Relaxed structures from a DFT study of P on Si's site in SiC (F-43m); 3C polytype

They can include metastable forms, forms that only their symmetry keeps from distorting, and reference structures, such as a clean host or a free molecule. Many lattices were held, and may come from another functional. Learned potentials proposed many of the starting structures, and made any amorphous part.

A supercell with the defect (45 C, 1 P and 44 Si atoms, charge +1), relaxed in HSE06:
90
Lattice="6.535 6.535 -4.3567 -6.535 4.3567 -6.535 -6.535 4.3567 6.535" pbc="T T T"
C -1.09 9.812 -9.811
Si -2.181 10.891 -8.715
C -1.089 7.624 -7.625
C -3.276 9.793 -7.627
C 1.087 9.803 -7.625
Si -4.353 6.516 -6.531
Si 0.002 6.535 -6.532
Si -2.178 8.711 -6.537
Si 2.172 8.715 -6.535
Si -4.358 10.89 -6.538
Si -0.004 10.891 -6.535
C -3.276 7.621 -5.456
C -5.445 9.791 -5.457
C -5.445 5.444 -5.442
C -1.089 5.437 -5.437
C 1.088 7.628 -5.442
C -1.092 9.801 -5.447
C -3.269 11.979 -5.448
C -5.442 14.157 -5.443
Si -4.354 4.351 -4.351
Si -6.537 6.533 -4.351
Si -2.179 6.533 -4.358
Si 2.181 6.542 -4.36
Si -4.358 8.709 -4.358
Si -0.004 8.717 -4.355
Si -6.535 10.887 -4.36
Si -2.182 10.887 -4.361
Si -4.351 13.063 -4.352
C -7.632 5.446 -3.268
C -3.258 5.436 -3.268
C 1.091 5.449 -3.268
C -5.444 7.62 -3.267
C -1.093 7.624 -3.27
C 3.275 7.627 -3.276
C -7.622 9.801 -3.268
C -3.269 9.801 -3.27
C 1.088 9.812 -3.258
C -5.446 11.978 -3.271
C -1.051 3.231 -3.229
P 0.001 2.179 -2.178
Si -2.182 4.36 -2.16
Si 2.182 4.36 -2.196
Si -8.717 6.537 -2.177
Si -4.355 6.532 -2.177
Si -0.003 6.54 -2.18
Si -6.532 8.712 -2.177
Si -2.182 8.71 -2.181
Si 2.178 8.716 -2.179
Si -8.706 10.891 -2.178
Si -4.36 10.888 -2.182
Si -0.018 10.89 -2.181
Si -6.533 13.07 -2.182
C -1.051 1.128 -1.126
C 1.052 3.23 -1.127
C -3.271 3.269 -1.087
C -5.447 5.445 -1.09
C -1.092 5.448 -1.086
C -7.624 7.624 -1.09
C -3.268 7.624 -1.089
C 1.091 7.624 -1.093
C -9.799 9.801 -1.088
C -5.446 9.804 -1.088
C -1.088 9.801 -1.089
C -3.27 11.981 -1.089
Si -2.182 2.197 0.004
Si -4.363 4.362 0.003
Si -0.018 4.36 0.004
Si -6.534 6.536 -0.005
Si -2.184 6.54 0.005
Si -13.051 8.71 0.004
Si -8.707 8.709 0.002
Si -4.351 8.72 -0.005
Si 0.003 8.709 0
Si -2.18 10.89 -0.018
C -1.091 3.268 1.093
C -7.624 5.446 1.087
C -3.278 5.447 1.1
C -9.792 7.623 1.099
C -5.443 7.628 1.088
C -1.087 7.623 1.088
C -3.257 9.814 1.09
Si -2.181 4.361 2.184
Si -8.715 6.517 2.176
Si -4.353 6.554 2.176
Si -6.516 8.718 2.175
Si -2.171 8.717 2.174
C -3.278 3.277 3.267
C -5.483 5.484 3.306
C -3.263 7.626 3.267
Si -4.353 4.354 4.375

A supercell with the defect (45 C, 1 P and 44 Si atoms, charge +1), relaxed in PBEsol:
90
Lattice="6.535 6.535 -4.3567 -6.535 4.3567 -6.535 -6.535 4.3567 6.535" pbc="T T T"
C -1.09 9.812 -9.811
Si -2.181 10.891 -8.714
C -1.089 7.624 -7.625
C -3.276 9.793 -7.626
C 1.086 9.803 -7.625
Si -4.354 6.517 -6.532
Si 0.002 6.535 -6.532
Si -2.178 8.711 -6.537
Si 2.172 8.715 -6.535
Si -4.358 10.89 -6.538
Si -0.004 10.892 -6.535
C -3.276 7.622 -5.456
C -5.445 9.791 -5.457
C -5.445 5.445 -5.442
C -1.089 5.437 -5.437
C 1.088 7.628 -5.442
C -1.092 9.801 -5.447
C -3.269 11.979 -5.448
C -5.442 14.157 -5.443
Si -4.355 4.352 -4.351
Si -6.537 6.533 -4.35
Si -2.18 6.533 -4.359
Si 2.18 6.542 -4.36
Si -4.358 8.709 -4.357
Si -0.004 8.718 -4.355
Si -6.534 10.887 -4.36
Si -2.181 10.888 -4.361
Si -4.35 13.063 -4.352
C -7.632 5.446 -3.268
C -3.258 5.436 -3.268
C 1.09 5.449 -3.268
C -5.443 7.62 -3.267
C -1.093 7.625 -3.27
C 3.276 7.626 -3.276
C -7.622 9.801 -3.268
C -3.269 9.801 -3.269
C 1.088 9.812 -3.258
C -5.446 11.978 -3.271
C -1.05 3.23 -3.229
P 0 2.179 -2.178
Si -2.182 4.36 -2.161
Si 2.182 4.359 -2.195
Si -8.718 6.537 -2.177
Si -4.354 6.532 -2.177
Si -0.003 6.54 -2.18
Si -6.532 8.712 -2.177
Si -2.182 8.71 -2.181
Si 2.179 8.716 -2.18
Si -8.706 10.891 -2.179
Si -4.36 10.888 -2.181
Si -0.017 10.89 -2.181
Si -6.534 13.07 -2.182
C -1.05 1.128 -1.126
C 1.051 3.229 -1.127
C -3.272 3.269 -1.087
C -5.447 5.445 -1.091
C -1.092 5.448 -1.086
C -7.624 7.624 -1.09
C -3.268 7.624 -1.088
C 1.091 7.624 -1.094
C -9.799 9.802 -1.088
C -5.446 9.804 -1.087
C -1.088 9.801 -1.088
C -3.27 11.982 -1.089
Si -2.181 2.197 0.003
Si -4.363 4.362 0.003
Si -0.017 4.359 0.004
Si -6.534 6.536 -0.006
Si -2.184 6.54 0.006
Si -13.052 8.71 0.004
Si -8.707 8.709 0.002
Si -4.351 8.72 -0.005
Si 0.003 8.709 0
Si -2.18 10.89 -0.017
C -1.091 3.268 1.093
C -7.624 5.447 1.086
C -3.278 5.446 1.1
C -9.792 7.624 1.099
C -5.443 7.628 1.087
C -1.087 7.623 1.088
C -3.257 9.814 1.09
Si -2.181 4.361 2.184
Si -8.715 6.518 2.176
Si -4.354 6.553 2.177
Si -6.517 8.718 2.175
Si -2.172 8.716 2.174
C -3.278 3.277 3.267
C -5.483 5.485 3.307
C -3.263 7.626 3.267
Si -4.353 4.354 4.375

A supercell with the defect (45 C, 1 P and 44 Si atoms, charge +1), relaxed in RPBE:
90
Lattice="6.535 6.535 -4.3567 -6.535 4.3567 -6.535 -6.535 4.3567 6.535" pbc="T T T"
C -1.09 9.812 -9.811
Si -2.181 10.891 -8.714
C -1.089 7.624 -7.625
C -3.276 9.793 -7.626
C 1.086 9.803 -7.625
Si -4.353 6.517 -6.531
Si 0.002 6.535 -6.532
Si -2.178 8.711 -6.537
Si 2.172 8.715 -6.535
Si -4.358 10.89 -6.538
Si -0.004 10.892 -6.535
C -3.276 7.622 -5.456
C -5.445 9.791 -5.456
C -5.445 5.445 -5.442
C -1.089 5.438 -5.437
C 1.088 7.628 -5.442
C -1.092 9.801 -5.447
C -3.269 11.979 -5.448
C -5.443 14.157 -5.443
Si -4.355 4.352 -4.351
Si -6.537 6.533 -4.35
Si -2.18 6.533 -4.359
Si 2.18 6.542 -4.36
Si -4.358 8.709 -4.357
Si -0.004 8.717 -4.355
Si -6.534 10.887 -4.36
Si -2.181 10.888 -4.361
Si -4.351 13.063 -4.352
C -7.632 5.446 -3.268
C -3.258 5.436 -3.268
C 1.09 5.449 -3.268
C -5.444 7.62 -3.267
C -1.093 7.625 -3.27
C 3.275 7.626 -3.275
C -7.622 9.801 -3.268
C -3.269 9.801 -3.269
C 1.088 9.812 -3.258
C -5.446 11.978 -3.271
C -1.053 3.233 -3.231
P 0 2.179 -2.178
Si -2.182 4.36 -2.161
Si 2.183 4.36 -2.195
Si -8.717 6.537 -2.177
Si -4.354 6.532 -2.177
Si -0.003 6.54 -2.18
Si -6.532 8.712 -2.177
Si -2.182 8.71 -2.181
Si 2.179 8.716 -2.18
Si -8.706 10.891 -2.179
Si -4.36 10.888 -2.182
Si -0.017 10.889 -2.181
Si -6.534 13.07 -2.182
C -1.053 1.125 -1.124
C 1.054 3.232 -1.125
C -3.272 3.269 -1.087
C -5.447 5.445 -1.091
C -1.092 5.448 -1.086
C -7.624 7.624 -1.09
C -3.268 7.624 -1.089
C 1.091 7.624 -1.093
C -9.799 9.802 -1.088
C -5.446 9.804 -1.087
C -1.088 9.801 -1.088
C -3.27 11.982 -1.089
Si -2.182 2.197 0.004
Si -4.363 4.362 0.003
Si -0.017 4.36 0.004
Si -6.534 6.536 -0.006
Si -2.184 6.54 0.005
Si -13.052 8.71 0.005
Si -8.707 8.709 0.002
Si -4.351 8.72 -0.005
Si 0.003 8.709 0
Si -2.18 10.889 -0.017
C -1.091 3.268 1.093
C -7.624 5.446 1.086
C -3.278 5.446 1.099
C -9.793 7.624 1.098
C -5.443 7.628 1.087
C -1.087 7.623 1.088
C -3.257 9.813 1.09
Si -2.181 4.361 2.184
Si -8.716 6.517 2.175
Si -4.353 6.553 2.176
Si -6.517 8.718 2.175
Si -2.172 8.716 2.174
C -3.278 3.277 3.267
C -5.481 5.482 3.304
C -3.263 7.626 3.267
Si -4.352 4.354 4.375

A supercell with the defect (45 C, 1 P and 44 Si atoms, charge +1), relaxed in r2SCAN:
90
Lattice="6.535 6.535 -4.3567 -6.535 4.3567 -6.535 -6.535 4.3567 6.535" pbc="T T T"
C -1.089 9.812 -9.811
Si -2.181 10.89 -8.715
C -1.088 7.624 -7.625
C -3.277 9.792 -7.627
C 1.088 9.803 -7.625
Si -4.352 6.517 -6.53
Si 0.003 6.535 -6.534
Si -2.178 8.711 -6.537
Si 2.173 8.715 -6.535
Si -4.359 10.888 -6.539
Si -0.003 10.891 -6.535
C -3.275 7.621 -5.455
C -5.446 9.79 -5.457
C -5.444 5.444 -5.442
C -1.088 5.437 -5.438
C 1.088 7.628 -5.443
C -1.092 9.801 -5.447
C -3.271 11.978 -5.449
C -5.442 14.158 -5.443
Si -4.353 4.352 -4.352
Si -6.537 6.531 -4.35
Si -2.177 6.533 -4.358
Si 2.181 6.542 -4.362
Si -4.359 8.707 -4.358
Si -0.002 8.718 -4.355
Si -6.534 10.887 -4.36
Si -2.183 10.887 -4.362
Si -4.351 13.063 -4.353
C -7.632 5.444 -3.267
C -3.257 5.437 -3.268
C 1.091 5.449 -3.269
C -5.444 7.618 -3.267
C -1.091 7.625 -3.27
C 3.275 7.627 -3.276
C -7.622 9.802 -3.267
C -3.27 9.8 -3.27
C 1.089 9.814 -3.258
C -5.446 11.978 -3.271
C -1.052 3.231 -3.229
P -0.001 2.179 -2.177
Si -2.183 4.362 -2.159
Si 2.182 4.359 -2.196
Si -8.719 6.535 -2.178
Si -4.354 6.531 -2.176
Si -0.001 6.54 -2.18
Si -6.533 8.71 -2.178
Si -2.181 8.71 -2.182
Si 2.179 8.717 -2.18
Si -8.706 10.891 -2.178
Si -4.361 10.887 -2.182
Si -0.018 10.89 -2.182
Si -6.532 13.07 -2.181
C -1.052 1.128 -1.125
C 1.051 3.23 -1.126
C -3.271 3.27 -1.086
C -5.447 5.445 -1.09
C -1.092 5.449 -1.086
C -7.625 7.622 -1.091
C -3.267 7.624 -1.088
C 1.091 7.624 -1.094
C -9.799 9.802 -1.087
C -5.446 9.802 -1.088
C -1.088 9.801 -1.089
C -3.271 11.98 -1.089
Si -2.183 2.199 0.005
Si -4.362 4.364 0.004
Si -0.02 4.359 0.005
Si -6.535 6.535 -0.005
Si -2.182 6.542 0.006
Si -13.052 8.71 0.005
Si -8.707 8.708 0.001
Si -4.351 8.718 -0.005
Si 0.004 8.71 -0.001
Si -2.181 10.889 -0.018
C -1.092 3.268 1.094
C -7.625 5.445 1.087
C -3.277 5.448 1.101
C -9.792 7.623 1.098
C -5.443 7.627 1.088
C -1.086 7.624 1.089
C -3.257 9.813 1.089
Si -2.181 4.362 2.185
Si -8.717 6.516 2.176
Si -4.353 6.555 2.177
Si -6.516 8.718 2.174
Si -2.171 8.716 2.174
C -3.279 3.278 3.268
C -5.484 5.486 3.307
C -3.263 7.626 3.267
Si -4.353 4.356 4.375
